Relaxed point defects in FeNiAl2 (P4/mmm)

Each is one defect in a periodic cell, named by the atoms that it adds and removes. Nearby atoms may have rearranged, and its site needn't be the most stable one. Unless it was free, the lattice is the bulk crystal's, which may come from another functional.

One Fe vacancy (Al32Fe15Ni16, net moment 1.3 μB), relaxed in r2SCAN:
63
Lattice="-8.1141 0 5.781 -8.1141 0 -5.781 0 -8.1141 -5.781" pbc="T T T"
Al -8.114 -6.076 -7.222
Al -4.065 -6.087 -7.233
Al -6.087 -4.065 -7.233
Al -8.114 -1.986 -7.194
Ni -10.142 -6.086 -5.781
Ni -6.086 -6.086 -5.781
Ni -2.061 -6.054 -5.781
Fe -4.057 -4.057 -5.781
Fe -8.114 -4.027 -5.781
Ni -6.054 -2.061 -5.781
Al -8.114 -1.986 -4.368
Al -12.163 -6.087 -4.329
Al -8.114 -6.076 -4.34
Al -4.065 -6.087 -4.329
Al -10.141 -4.065 -4.329
Al -6.087 -4.065 -4.329
Al -2.027 -4.049 -4.329
Al -4.049 -2.027 -4.329
Ni -14.213 -6.099 -2.911
Ni -10.13 -6.099 -2.87
Ni -6.099 -6.099 -2.87
Ni -2.015 -6.099 -2.911
Fe -12.171 -4.057 -2.89
Fe -8.114 -4.057 -2.89
Fe -4.057 -4.057 -2.89
Fe 0 -4.057 -2.89
Ni -14.213 -2.015 -2.87
Ni -10.13 -2.015 -2.911
Ni -6.099 -2.015 -2.911
Ni -2.015 -2.015 -2.87
Fe -8.114 0 -2.872
Fe -4.057 0 -2.89
Al -4.049 -6.087 -1.452
Al -2.027 -4.065 -1.452
Al -10.141 -4.049 -1.452
Al -6.087 -4.049 -1.452
Al -12.163 -2.027 -1.452
Al -4.065 -2.027 -1.452
Al -8.114 -6.128 -1.413
Al -8.114 -2.038 -1.441
Al -14.242 0 -1.413
Al -10.152 0 -1.441
Al -6.076 0 -1.441
Al -1.986 0 -1.413
Ni -6.054 -6.054 0
Fe -8.114 -4.087 0
Fe -4.057 -4.057 0
Ni -2.061 -2.061 0
Ni -10.142 -2.028 0
Ni -6.086 -2.028 0
Fe -12.201 0 0
Fe -8.114 0 0
Fe -4.027 0 0
Al -8.114 -6.128 1.413
Al -8.114 -2.038 1.441
Al -14.242 0 1.413
Al -10.152 0 1.441
Al -6.076 0 1.441
Al -1.986 0 1.413
Al -6.087 -4.049 1.452
Al -4.065 -2.027 1.452
Fe -8.114 0 2.872
Fe -4.057 0 2.89
